Relaxed crystal structures

Ba4Al10Sn13 (I-43m), relaxed in r2SCAN+rVV10:
{"group": "I-43m", "cell": {"a": 11.617}, "sites": [["Ba", "8c", 0.1818, 0.1818, 0.1818], ["Al", "12d", 0.25, 0.5, 0], ["Al", "8c", 0.3664, 0.3664, 0.3664], ["Sn", "2a", 0, 0, 0], ["Sn", "24g", 0.4117, 0.4117, 0.1443]]}

Ba4Al4Sn19 (I-43m), relaxed in r2SCAN+rVV10:
{"group": "I-43m", "cell": {"a": 11.964}, "sites": [["Ba", "8c", 0.1869, 0.1869, 0.1869], ["Sn", "12d", 0.25, 0.5, 0], ["Al", "8c", 0.3707, 0.3707, 0.3707], ["Sn", "2a", 0, 0, 0], ["Sn", "24g", 0.4151, 0.4151, 0.156]]}

BaAlSn (P-6m2), relaxed in r2SCAN+rVV10:
{"group": "P-6m2", "cell": {"a": 4.624, "c": 10.4}, "sites": [["Ba", "1a", 0, 0, 0], ["Ba", "1b", 0, 0, 0.5], ["Al", "2h", "1/3", "2/3", 0.281], ["Sn", "2i", "2/3", "1/3", 0.2332]]}

Ba4Al11Sn12 (I-43m), relaxed in r2SCAN+rVV10:
{"group": "I-43m", "cell": {"a": 11.585}, "sites": [["Ba", "8c", 0.1807, 0.1807, 0.1807], ["Al", "12d", 0.25, 0.5, 0], ["Al", "8c", 0.3698, 0.3698, 0.3698], ["Al", "2a", 0, 0, 0], ["Sn", "24g", 0.4113, 0.4113, 0.145]]}

BaZnAl (P-6m2), relaxed in LDA:
{"group": "P-6m2", "cell": {"a": 4.346, "c": 5.048}, "sites": [["Ba", "1a", 0, 0, 0], ["Al", "1d", "1/3", "2/3", 0.5], ["Zn", "1f", "2/3", "1/3", 0.5]]}

BaZnAl (Pnma), relaxed in LDA:
{"group": "Pnma", "cell": {"a": 8.169, "b": 4.852, "c": 7.185}, "sites": [["Ba", "4c", -0.0117, 0.25, 0.6669], ["Zn", "4c", 0.1639, 0.25, 0.0925], ["Al", "4c", 0.335, 0.25, 0.4044]]}

BaZnAl (Pnma), relaxed in r2SCAN+rVV10:
{"group": "Pnma", "cell": {"a": 8.32, "b": 4.972, "c": 7.429}, "sites": [["Ba", "4c", -0.0116, 0.25, 0.6699], ["Zn", "4c", 0.1637, 0.25, 0.0933], ["Al", "4c", 0.3345, 0.25, 0.4029]]}

BaZnAl (Pmma), relaxed in r2SCAN+rVV10:
{"group": "Pmma", "cell": {"a": 4.897, "b": 8.253, "c": 7.714}, "sites": [["Ba", "2e", 0.25, 0, 0.3294], ["Ba", "2f", 0.25, 0.5, 0.1952], ["Al", "4k", 0.25, 0.1706, 0.9083], ["Zn", "4k", 0.25, 0.3296, 0.5884]]}

BaHgAl (Pnma), relaxed in LDA:
{"group": "Pnma", "cell": {"a": 8.305, "b": 4.941, "c": 7.591}, "sites": [["Ba", "4c", -0.0053, 0.25, 0.6729], ["Hg", "4c", 0.1749, 0.25, 0.0949], ["Al", "4c", 0.3343, 0.25, 0.4122]]}

BaCdAl (Pnma), relaxed in r2SCAN+rVV10:
{"group": "Pnma", "cell": {"a": 8.529, "b": 5.09, "c": 7.968}, "sites": [["Ba", "4c", -0.002, 0.25, 0.681], ["Cd", "4c", 0.1729, 0.25, 0.091], ["Al", "4c", 0.3274, 0.25, 0.4086]]}

Ba2Cd3Al (Pmc21), relaxed in r2SCAN+rVV10:
{"group": "Pmc2_1", "cell": {"a": 5.11, "b": 8.43, "c": 8.409}, "sites": [["Ba", "2a", 0, 0.452, 1.0008], ["Ba", "2b", 0.5, 0.06, -0.002], ["Cd", "2a", 0, 0.847, 0.1753], ["Cd", "2b", 0.5, 0.6748, 0.8146], ["Al", "2a", 0, 0.1612, 0.3216], ["Cd", "2b", 0.5, 0.3392, 0.6883]]}

Ba2Cd3Al (Cm), relaxed in r2SCAN+rVV10:
{"group": "Cm", "cell": {"a": 11.967, "b": 5.1, "c": 8.461, "beta": 135.33}, "sites": [["Ba", "2a", 0, 0, 0.445], ["Ba", "2a", 0.4841, 0, 0.0355], ["Cd", "2a", 0.1878, 0, 0.0397], ["Al", "2a", 0.3136, 0, 0.4752], ["Cd", "2a", 0.664, 0, 0.8316], ["Cd", "2a", 0.8044, 0, 0.628]]}

Ba2Cd3Al (Pma2), relaxed in r2SCAN+rVV10:
{"group": "Pma2", "cell": {"a": 5.118, "b": 8.384, "c": 8.43}, "sites": [["Ba", "2c", 0.25, 0.303, 0], ["Ba", "2c", 0.25, 0.1927, 0.5], ["Al", "2c", 0.25, 0.9166, 0.1803], ["Cd", "2c", 0.25, 0.9093, 0.8285], ["Cd", "2c", 0.25, 0.5937, 0.3098], ["Cd", "2c", 0.25, 0.5861, 0.6773]]}

Ba2Cd3Al (P63/mmc), relaxed in r2SCAN+rVV10:
{"group": "P6_3/mmc", "cell": {"a": 6.391, "c": 9.593}, "sites": [["Ba", "4f", "1/3", "2/3", 0.052], ["Al", "2a", 0, 0, 0], ["Cd", "6h", 0.8394, 0.6788, 0.25]]}

Ba2Cd3Al (R-3m), relaxed in r2SCAN+rVV10:
{"group": "R-3m", "cell": {"a": 6.259, "c": 15.126}, "sites": [["Ba", "6c", 0, 0, 0.3736], ["Al", "3a", 0, 0, 0], ["Cd", "9d", 0.5, 0, 0.5]]}
